Relaxed structures from a DFT study of amorphous Mo50Al50; melt-quenched

They can include metastable forms, forms that only their symmetry keeps from distorting, and reference structures, such as a clean host or a free molecule. Many lattices were held, and may come from another functional. Learned potentials proposed many of the starting structures, and made any amorphous part.

A cell of the glass (70 Al and 70 Mo atoms), relaxed in PBEsol with its volume free:
140
Lattice="12.9422 0 0 0 12.9422 0 0 0 12.9422" pbc="T T T"
Al 9.688 0.121 0.07
Mo 2.817 7.738 0.057
Mo 12.547 6.464 0.199
Al 10.562 4.725 0.38
Al 3.68 5.243 0.387
Al 4.692 10.033 0.493
Al 6.804 1.738 0.611
Mo 10.573 8.406 0.624
Mo 4.156 2.522 0.672
Al 8.609 6.618 0.98
Al 0.416 8.769 1.137
Mo 7.31 9.12 1.075
Al 0.613 11.333 1.134
Mo 4.913 12.769 1.319
Mo 8.19 3.962 1.522
Mo 5.978 6.461 1.485
Al 9.561 10.707 1.517
Al 0.321 1.621 1.666
Mo 10.461 2.267 1.821
Al 11.518 12.617 1.835
Mo 2.289 3.788 2.038
Al 1.416 6.468 2.013
Al 7.371 12.173 2.032
Al 12.583 4.189 2.16
Mo 5.526 4.031 2.313
Al 3.595 8.639 2.285
Al 2.944 11.319 2.373
Al 2.823 1.173 2.471
Mo 10.565 5.728 2.77
Mo 11.769 10.057 2.856
Al 9.583 8.246 2.958
Al 8.027 1.649 3.098
Mo 3.699 6.171 3.133
Mo 6.258 8.146 3.164
Mo 5.334 10.626 3.229
Al 7.816 5.686 3.349
Mo 12.195 7.638 3.345
Al 5.279 1.631 3.406
Mo 0.847 12.608 3.392
Al 8.013 10.275 3.597
Mo 9.611 12.532 3.609
Al 9.482 3.601 3.938
Mo 11.507 1.515 3.976
Mo 1.105 2.602 4.075
Mo 3.625 3.806 4.161
Al 1.367 5.25 4.465
Al 1.679 7.812 4.506
Mo 3.666 12.733 4.524
Mo 6.616 12.484 4.555
Mo 11.753 4.624 4.715
Mo 5.6 5.957 4.737
Al 4.111 8.474 4.703
Mo 6.861 3.458 4.767
Al 7.963 7.704 4.976
Al 1.94 10.773 5.023
Al 11.807 11.619 4.977
Mo 10.055 9.534 5.288
Al 10.536 6.878 5.372
Mo 0.786 0.409 5.687
Al 12.764 9.203 5.769
Al 2.943 1.882 5.914
Mo 9.088 11.764 5.9
Al 8.059 1.29 6.03
Al 8.451 5.202 6.033
Mo 7.193 9.939 6.003
Al 4.677 10.735 5.956
Al 5.41 1.273 6.204
Mo 3.409 6.28 6.19
Al 12.625 2.8 6.295
Mo 9.872 3.065 6.432
Al 4.77 3.908 6.363
Al 11.022 0.621 6.483
Mo 0.193 6.618 6.562
Mo 5.725 8.152 6.604
Mo 2.103 4.113 6.799
Mo 2.625 8.966 6.836
Mo 3.007 12.403 7.048
Mo 8.623 7.587 7.335
Al 6.78 12.109 7.269
Mo 6.37 5.897 7.409
Mo 10.675 5.092 7.492
Al 11.046 8.269 7.534
Mo 0.621 11.412 7.512
Mo 6.914 3.447 7.644
Mo 11.004 10.983 7.721
Mo 1.318 1.595 8.095
Mo 8.577 10.246 8.273
Mo 9.241 0.516 8.387
Mo 4.052 2.128 8.365
Mo 0.073 4.454 8.422
Al 0.568 8.747 8.45
Al 11.291 2.514 8.507
Al 4.32 4.808 8.617
Mo 5.333 10.115 8.572
Mo 1.844 6.363 8.672
Al 4.279 7.517 8.673
Al 6.616 1.198 8.801
Al 12.044 0.105 9.015
Al 2.674 10.41 9.012
Al 4.562 12.611 9.109
Al 8.991 3.25 9.239
Mo 7.088 8.234 9.18
Al 9.037 6.172 9.393
Al 11.967 6.676 9.432
Al 2.23 3.731 9.542
Mo 10.069 8.932 9.913
Mo 6.998 11.733 9.876
Al 1.468 12.465 9.892
Mo 12.452 10.691 10.069
Al 6.196 5.772 10.15
Al 9.891 11.694 10.247
Mo 0.206 2.205 10.36
Mo 6.731 3.163 10.45
Mo 2.985 1.369 10.592
Mo 10.937 4.35 10.601
Al 10.6 1.43 10.698
Mo 3.355 5.969 10.787
Mo 3.616 8.869 10.926
Mo 8.034 0.879 11.042
Al 1.261 7.513 10.961
Mo 4.294 3.498 11.11
Al 0.564 4.886 11.164
Al 6.17 9.619 11.246
Mo 4.133 11.474 11.344
Al 5.359 0.904 11.499
Al 10.385 6.73 11.575
Mo 7.905 7.51 11.601
Al 12.11 8.619 11.557
Mo 8.381 4.925 11.651
Al 1.584 10.388 11.832
Al 8.794 10.021 11.978
Mo 0.136 0.145 12.067
Al 5.326 7.332 12.111
Al 1.776 2.676 12.5
Mo 9.111 2.678 12.464
Mo 11.382 10.913 12.478
Al 6.736 11.821 12.517
Al 11.927 2.666 12.572
Al 6.123 4.395 12.738
Mo 2.575 12.835 12.935

A cell of the glass (70 Al and 70 Mo atoms), relaxed in PBEsol with its volume free:
140
Lattice="12.9111 0 0 0 12.9111 0 0 0 12.9111" pbc="T T T"
Mo 10.132 3.55 0.027
Al 0.629 12.738 0.315
Al 5.16 4.702 0.439
Mo 7.808 4.975 0.41
Al 7.529 12.813 0.4
Mo 2.566 5.218 0.523
Mo 12.652 5.357 0.703
Al 6.113 9.45 0.719
Al 8.009 2.396 1.002
Mo 8.254 7.741 1.023
Mo 3.733 7.322 1.089
Al 3.65 2.891 1.218
Mo 12.003 7.921 1.154
Mo 11.729 10.885 1.239
Al 3.063 11.679 1.193
Al 8.46 10.556 1.315
Al 12.211 2.647 1.431
Mo 1.6 9.482 1.411
Al 9.932 0.257 1.739
Al 4.956 0.665 1.764
Mo 1.696 1.271 2.232
Al 9.884 5.702 2.208
Mo 1.085 6.769 2.432
Al 4.146 9.633 2.389
Al 1.475 3.945 2.488
Mo 5.921 7.265 2.46
Al 10.06 8.998 2.539
Mo 5.98 2.945 2.587
Mo 6.171 11.465 2.571
Al 9.808 2.995 2.796
Al 4.05 5.186 2.833
Al 1.011 11.604 2.967
Mo 7.4 0.795 3.087
Al 7.308 5.054 3.235
Mo 7.2 9.334 3.297
Al 12.27 0.867 3.371
Al 12.134 4.731 3.39
Al 12.756 9.274 3.373
Al 3.232 7.62 3.643
Al 3.391 2.531 3.737
Al 3.907 11.916 3.75
Al 11.178 11.347 3.916
Mo 11.3 7.135 4.102
Al 8.477 11.446 4.09
Al 8.353 7.179 4.181
Mo 9.84 0.75 4.512
Al 7.776 2.909 4.705
Mo 1.962 0.44 4.77
Al 5.485 1.232 4.913
Mo 0.825 2.809 4.88
Al 5.301 3.991 4.943
Mo 2.311 5.118 4.943
Mo 9.794 5.069 4.912
Mo 5.002 9.414 4.855
Mo 2.301 9.943 4.854
Al 5.642 6.692 4.973
Mo 11.135 2.853 5.14
Mo 0.858 7.509 5.098
Mo 9.849 9.157 5.077
Mo 6.138 11.631 5.442
Al 12.339 0.557 5.973
Al 12.525 5.089 5.953
Al 3.478 7.766 6.148
Mo 12.246 9.508 6.064
Mo 7.755 0.576 6.162
Al 3.491 2.169 6.295
Mo 7.581 9.694 6.258
Al 9.862 11.494 6.278
Mo 3.65 11.907 6.318
Mo 7.352 5.198 6.464
Al 1.026 11.596 6.593
Mo 11.308 7.256 6.681
Mo 3.919 5.159 6.813
Al 9.078 2.991 6.876
Mo 8.731 7.363 6.913
Mo 6.126 2.742 7.179
Al 1.555 3.825 7.26
Mo 6.071 7.769 7.301
Mo 1.453 6.597 7.38
Mo 10.301 0.755 7.502
Mo 11.945 2.908 7.528
Mo 1.87 9.328 7.505
Mo 4.878 9.983 7.573
Mo 1.519 1.17 7.76
Mo 5.225 0.359 7.882
Al 10.114 5.184 7.923
Al 10.062 9.461 7.854
Al 7.243 11.631 8.124
Mo 11.788 11.528 8.151
Al 3.794 7.318 8.581
Al 12.503 8.384 8.596
Mo 8.182 1.337 8.844
Mo 3.469 2.572 8.8
Al 5.41 5.021 8.783
Mo 12.7 5.5 8.831
Al 2.917 11.955 8.811
Al 7.794 3.945 8.876
Mo 7.705 9.188 9.028
Al 7.578 6.505 9.089
Al 12.172 0.948 9.251
Mo 2.735 5.042 9.269
Mo 10.254 2.938 9.587
Mo 10.212 7.331 9.593
Al 9.596 11.991 9.606
Al 0.814 10.513 9.706
Al 0.836 3.137 9.756
Al 3.256 9.552 9.801
Mo 5.862 2.516 9.851
Mo 1.569 7.578 10.003
Mo 5.357 11.013 10.095
Al 5.643 8.212 10.176
Al 11.008 9.813 10.281
Al 4.324 0.541 10.505
Mo 1.534 0.719 10.593
Mo 7.102 0.03 10.677
Al 9.113 5.097 10.758
Al 11.644 4.668 11.106
Mo 6.425 4.909 11.107
Mo 12.162 12.064 11.139
Mo 12.202 7.364 11.223
Al 8.015 2.812 11.326
Al 1.165 5.271 11.286
Mo 3.775 6.432 11.29
Al 8.161 7.611 11.289
Mo 3.527 3.398 11.399
Al 7.631 10.339 11.522
Mo 2.528 11.532 11.467
Al 9.743 1.03 11.553
Al 12.103 1.926 11.692
Mo 0.17 9.83 12.297
Al 3.682 9.342 12.367
Mo 9.955 11.544 12.368
Mo 5.707 2.022 12.472
Mo 5.251 11.787 12.476
Mo 10.013 8.997 12.56
Al 3.132 0.909 12.722
Al 10.247 6.327 12.684
Al 6.032 7.025 12.657
Al 1.466 7.496 12.672
Mo 1.349 2.887 12.773

A cell of the glass (70 Al and 70 Mo atoms), relaxed in PBEsol with its volume free:
140
Lattice="12.9163 0 0 0 12.9163 0 0 0 12.9163" pbc="T T T"
Mo 11.732 4.051 0.075
Al 2.899 9.838 0.122
Mo 11.772 12.314 0.239
Al 1.381 3.936 0.621
Al 10.554 6.267 0.628
Mo 11.635 8.956 0.599
Al 5.182 1.689 0.731
Mo 3.807 12.186 0.912
Mo 6.63 12.415 0.905
Al 6.75 3.944 1.047
Al 1.256 7.956 0.968
Al 9.027 8.249 1.145
Mo 9.416 3.367 1.213
Al 1.218 0.168 1.309
Al 6.472 7.661 1.345
Mo 3.92 7.568 1.412
Mo 0.461 10.5 1.376
Mo 9.618 0.273 1.455
Mo 12.253 2.217 1.735
Al 7.435 10.084 1.744
Al 12.79 5.955 1.809
Mo 2.806 2.11 1.929
Mo 8.394 5.783 1.939
Al 3.696 4.657 2.066
Mo 10.161 10.646 2.087
Al 7.508 1.614 2.33
Al 2.589 9.45 2.84
Al 5.035 10.622 2.822
Al 11.858 12.728 2.852
Mo 10.808 4.545 2.989
Mo 6.04 5.717 3.136
Mo 2.211 6.611 3.149
Mo 10.647 7.733 3.118
Mo 5.172 0.586 3.183
Mo 1.126 3.961 3.33
Mo 3.049 12.364 3.339
Mo 0.062 8.626 3.355
Mo 9.902 1.973 3.517
Mo 7.213 11.994 3.535
Al 5.506 3.15 3.564
Al 7.952 7.769 3.609
Al 1.011 1.217 3.759
Al 8.176 4.057 3.842
Al 4.617 7.98 3.889
Mo 0.973 11.238 4.125
Al 9.643 12.477 4.21
Al 12.574 6.171 4.326
Al 11.435 10.496 4.338
Al 8.832 10.045 4.44
Mo 3.128 2.685 4.564
Al 12.022 2.758 4.685
Mo 3.984 5.391 4.748
Mo 7.584 1.682 4.949
Al 9.818 6.02 4.998
Mo 1.947 7.899 5.242
Mo 6.54 6.628 5.421
Al 6.317 9.618 5.36
Mo 3.231 10.048 5.392
Mo 12.159 0 5.53
Al 4.909 12.018 5.505
Al 1.643 5.059 5.673
Al 11.423 8.316 5.684
Mo 2.27 12.82 5.802
Mo 5.238 1.655 5.995
Mo 9.752 3.539 6.016
Al 6.423 4 5.994
Mo 7.478 12.238 6.14
Mo 1.198 2.292 6.193
Mo 8.793 8.116 6.212
Al 9.823 0.865 6.417
Al 4.341 7.725 6.422
Mo 0.363 10.465 6.408
Mo 12.034 4.734 6.459
Mo 10.131 11.124 6.492
Al 3.671 3.785 6.902
Al 8.224 5.615 7.162
Al 0.276 7.177 7.287
Mo 7.77 2.019 7.548
Al 11.864 2.263 7.485
Mo 7.966 10.09 7.646
Al 6.618 7.889 7.738
Al 2.244 8.888 7.746
Mo 5.076 10.286 7.662
Al 0.591 0.034 7.819
Al 3.237 1.281 7.824
Mo 10.638 6.522 7.755
Mo 5.35 5.591 7.92
Mo 2.727 6.161 7.851
Mo 2.885 11.409 7.855
Al 1.313 4.037 8.091
Al 10.721 9.224 8.071
Al 5.811 0.086 8.236
Mo 5.587 2.826 8.426
Mo 11.173 11.906 8.475
Mo 10.041 4.115 8.643
Al 8.52 12.506 8.611
Al 4.28 7.921 9.076
Al 12.482 5.43 9.221
Al 0.535 10.648 9.236
Al 10.121 1.523 9.266
Mo 8.791 7.755 9.305
Al 7.585 4.498 9.386
Al 1.053 2.054 9.517
Al 6.401 9.561 9.821
Al 11.838 7.878 9.947
Al 1.739 7.216 10.034
Mo 9.029 10.188 10.023
Al 2.431 12.798 10.03
Mo 7.627 1.72 10.095
Al 3.483 2.677 10.073
Al 4.739 11.579 10.132
Al 4.01 5.301 10.233
Mo 2.857 9.82 10.296
Al 6.404 6.707 10.352
Mo 12.291 0.327 10.485
Al 11.839 3.253 10.484
Mo 10.353 5.717 10.721
Mo 1.438 4.461 10.808
Mo 5.335 1.045 11.008
Al 11.512 10.569 11.069
Mo 9.697 12.618 11.092
Al 7.209 11.965 11.204
Al 6.184 3.61 11.382
Al 9.105 3.568 11.412
Al 9.842 8.149 11.628
Mo 0.75 9.139 11.563
Al 4.52 8.156 11.731
Mo 12.793 6.355 11.964
Mo 7.264 8.731 12.035
Mo 1.122 11.697 11.969
Mo 0.484 1.823 12.173
Al 2.959 1.104 12.273
Mo 8.094 5.997 12.331
Al 10.72 1.674 12.414
Mo 3.807 3.673 12.478
Al 2.601 6.146 12.544
Mo 7.813 1.474 12.624
Mo 5.446 10.484 12.591
Mo 9.336 10.577 12.725
Mo 5.261 5.792 12.79
